Relaxed structures from a DFT study of Si substituting for Al at the Σ11 (113)[1-10] symmetric tilt grain boundary in L12 Al3Sc

They can include metastable forms and reference structures, such as a clean host or a free molecule. Learned potentials proposed many of the starting structures, and made any amorphous part.

A bicrystal and its third vector (Al131Sc44Si), relaxed in r2SCAN:
176
Lattice="11.5587 0 0.0001 -2.8897 9.5839 -0.0054 0.0002 -0.0156 27.6815" pbc="T T T"
Al 4.334 4.712 -0.001
Al 10.113 4.712 0
Sc 1.444 4.839 -0.001
Sc 7.224 4.84 -0.001
Al 0.031 9.571 -0.002
Al 2.858 9.571 -0.001
Al 5.812 9.572 0
Al 8.637 9.57 -0.001
Al -0.01 2.578 1.353
Al 2.899 2.578 1.352
Al 5.769 2.578 1.353
Al 8.678 2.578 1.353
Al 1.444 7.409 1.384
Al 7.224 7.41 1.384
Sc -1.445 7.4 1.47
Sc 4.334 7.401 1.471
Sc 4.334 0.418 2.614
Sc 10.113 0.418 2.614
Al 1.444 0.469 2.557
Al 7.223 0.471 2.559
Al 0.01 5.195 2.553
Al 2.879 5.195 2.553
Al 5.788 5.195 2.553
Al 8.658 5.196 2.553
Sc 1.444 3.052 3.834
Al 4.334 3.055 3.809
Sc 7.223 3.054 3.836
Al 10.113 3.054 3.81
Al 0 7.848 3.851
Al 2.889 7.849 3.852
Al 5.779 7.849 3.852
Al 8.668 7.849 3.851
Sc -1.447 5.666 5.042
Al 1.444 5.668 5.049
Sc 4.335 5.665 5.042
Al 0 0.877 5.066
Al 2.887 0.876 5.065
Al 5.783 0.877 5.07
Al 8.665 0.878 5.069
Al 7.224 5.669 5.051
Al -0.002 3.497 6.301
Al 2.889 3.497 6.301
Al 5.78 3.496 6.306
Al 8.667 3.496 6.306
Al -1.446 8.274 6.313
Sc 1.443 8.283 6.307
Al 4.334 8.276 6.314
Sc 7.225 8.283 6.306
Sc 1.443 1.309 7.529
Al 4.335 1.317 7.527
Sc 7.224 1.31 7.545
Al 10.111 1.316 7.526
Al -0.003 6.097 7.534
Al 2.89 6.096 7.533
Al 5.782 6.094 7.536
Al 8.666 6.096 7.538
Al 1.443 3.925 8.779
Sc 4.337 3.926 8.797
Al 7.224 3.918 8.801
Sc 10.11 3.927 8.798
Al -0.003 8.718 8.778
Al 2.885 8.717 8.775
Al 5.785 8.713 8.777
Al 8.668 8.715 8.78
Al 5.774 1.74 10.008
Al 8.674 1.74 10.007
Al 0.003 1.751 9.96
Al 2.884 1.752 9.96
Sc 1.444 6.539 10
Al 4.337 6.537 10.028
Sc 7.224 6.528 10.009
Al -1.448 6.551 10.033
Sc 4.334 9.164 11.228
Al 0.011 4.403 11.253
Al 2.874 4.4 11.253
Al 5.783 4.376 11.299
Al 8.668 4.379 11.299
Al 1.444 9.118 11.284
Al 7.224 9.115 11.284
Sc -1.445 9.227 11.256
Si 1.444 2.222 12.352
Sc 4.24 2.181 12.38
Sc 10.205 2.179 12.377
Al 7.224 2.164 12.484
Al -0.01 7.003 12.483
Al 2.889 7.003 12.488
Al 5.774 7.003 12.493
Al 8.682 7.004 12.486
Al 5.808 0.003 13.838
Al 8.636 0.007 13.838
Sc 1.446 4.676 13.791
Sc 7.223 4.737 13.848
Al -1.443 4.856 13.839
Al 4.333 4.852 13.844
Al -2.871 9.568 13.853
Al -0.017 9.56 13.853
Al 1.446 2.131 15.139
Al 7.224 2.165 15.246
Al -0.003 6.973 15.189
Al 2.899 6.974 15.193
Al 5.764 6.987 15.197
Al 8.678 6.987 15.196
Sc 4.354 2.154 15.324
Sc 10.094 2.16 15.322
Al 0.019 4.356 16.377
Al 2.873 4.354 16.377
Al 5.787 4.37 16.396
Al 8.66 4.372 16.394
Sc -1.443 9.149 16.442
Al 1.447 9.084 16.398
Al 7.223 9.092 16.403
Sc 4.334 9.146 16.455
Al -1.442 6.505 17.643
Al 4.332 6.504 17.65
Al 0.007 1.713 17.683
Al 2.884 1.713 17.684
Al 5.78 1.71 17.699
Al 8.668 1.712 17.699
Sc 1.446 6.502 17.673
Sc 7.223 6.508 17.674
Al 1.445 3.889 18.886
Sc 4.332 3.893 18.878
Al 7.224 3.891 18.891
Sc 10.117 3.895 18.876
Al 0.003 8.682 18.903
Al 2.887 8.68 18.909
Al 5.782 8.683 18.91
Al 8.667 8.685 18.904
Sc 1.445 1.276 20.142
Sc 7.224 1.276 20.146
Al 0.001 6.061 20.142
Al 2.89 6.061 20.143
Al 5.779 6.062 20.145
Al 8.669 6.063 20.143
Al 4.333 1.283 20.15
Al 10.115 1.285 20.151
Al 0 3.464 21.373
Al 2.889 3.465 21.374
Al 5.78 3.465 21.376
Al 8.668 3.466 21.375
Al -1.445 8.243 21.365
Sc 1.444 8.249 21.374
Al 4.335 8.242 21.369
Sc 7.225 8.25 21.375
Al 0.002 0.845 22.611
Al 2.888 0.845 22.611
Al 5.782 0.844 22.612
Al 8.667 0.845 22.613
Sc -1.444 5.634 22.637
Al 1.445 5.636 22.629
Sc 4.334 5.633 22.638
Al 7.224 5.637 22.631
Sc 1.445 3.021 23.843
Sc 7.224 3.021 23.844
Al 0 7.816 23.828
Al 2.89 7.816 23.829
Al 5.781 7.816 23.83
Al 8.668 7.817 23.829
Al 4.335 3.023 23.87
Al 10.114 3.023 23.87
Al 1.445 0.439 25.122
Sc 4.334 0.386 25.065
Al 7.224 0.439 25.123
Sc 10.114 0.386 25.066
Al 0.01 5.163 25.126
Al 2.88 5.163 25.127
Al 5.79 5.164 25.127
Al 8.658 5.164 25.126
Sc -1.444 7.369 26.209
Sc 4.336 7.369 26.211
Al -0.01 2.547 26.326
Al 2.899 2.547 26.326
Al 5.77 2.547 26.325
Al 8.678 2.547 26.326
Al 1.445 7.377 26.295
Al 7.225 7.377 26.294

A bicrystal and its third vector (Al65Sc22Si), relaxed in r2SCAN:
88
Lattice="5.7793 0 0.0003 2.8897 9.5839 -0.0108 0.0012 -0.0316 27.6654" pbc="T T T"
Al 4.335 4.705 0.001
Sc 7.224 4.838 0
Al 5.812 9.569 0
Al 8.637 9.57 0.001
Al 2.9 2.579 1.355
Al 5.768 2.577 1.354
Al 7.225 7.407 1.385
Sc 4.335 7.403 1.473
Sc 4.334 0.417 2.614
Al 1.445 0.469 2.562
Al 2.88 5.196 2.555
Al 5.79 5.196 2.555
Sc 1.445 3.052 3.836
Al 4.335 3.053 3.812
Al 2.888 7.848 3.854
Al 5.782 7.848 3.855
Sc 4.335 5.664 5.045
Al 2.887 0.877 5.068
Al 5.782 0.877 5.068
Al 7.225 5.669 5.052
Al 2.89 3.495 6.3
Al 5.78 3.495 6.3
Al 4.335 8.277 6.316
Sc 7.225 8.282 6.309
Sc 1.445 1.312 7.536
Al 4.335 1.317 7.522
Al 2.89 6.098 7.535
Al 5.781 6.098 7.535
Al 1.445 3.919 8.786
Sc 4.335 3.928 8.791
Al 2.889 8.717 8.78
Al 5.781 8.717 8.78
Al 2.889 1.751 9.976
Al 5.781 1.752 9.975
Sc 7.225 6.527 10
Al 4.336 6.552 10.028
Al 2.885 4.379 11.261
Al 5.785 4.38 11.26
Al 7.226 9.112 11.277
Sc 4.336 9.22 11.254
Si 1.446 2.203 12.371
Sc 4.336 2.167 12.38
Al 2.898 6.994 12.481
Al 5.774 6.994 12.481
Sc 1.446 4.658 13.79
Al 4.336 4.836 13.833
Al 2.906 9.556 13.835
Al 5.763 9.556 13.835
Al 1.444 2.116 15.152
Al 2.902 6.949 15.185
Al 5.769 6.948 15.184
Sc 4.335 2.123 15.331
Al 2.874 4.332 16.37
Al 5.797 4.332 16.37
Sc 4.336 9.125 16.43
Al 7.226 9.055 16.396
Al 4.336 6.475 17.633
Al 2.881 1.684 17.683
Al 5.791 1.684 17.683
Sc 7.226 6.474 17.662
Al 1.446 3.859 18.88
Sc 4.336 3.864 18.864
Al 2.89 8.651 18.894
Al 5.783 8.651 18.893
Sc 1.447 1.246 20.133
Al 4.336 1.253 20.139
Al 2.893 6.033 20.127
Al 5.78 6.033 20.127
Al 2.891 3.433 21.361
Al 5.781 3.433 21.361
Al 4.336 8.212 21.351
Sc 7.226 8.217 21.36
Al 2.89 0.815 22.597
Al 5.783 0.815 22.597
Sc 4.337 5.602 22.619
Al 7.226 5.606 22.614
Sc 1.447 2.989 23.828
Al 2.889 7.784 23.813
Al 5.784 7.784 23.813
Al 4.337 2.992 23.852
Al 1.447 0.407 25.104
Sc 4.337 0.354 25.052
Al 2.882 5.133 25.11
Al 5.791 5.133 25.11
Sc 4.336 7.339 26.195
Al 2.904 2.516 26.31
Al 5.77 2.517 26.309
Al 7.226 7.343 26.278
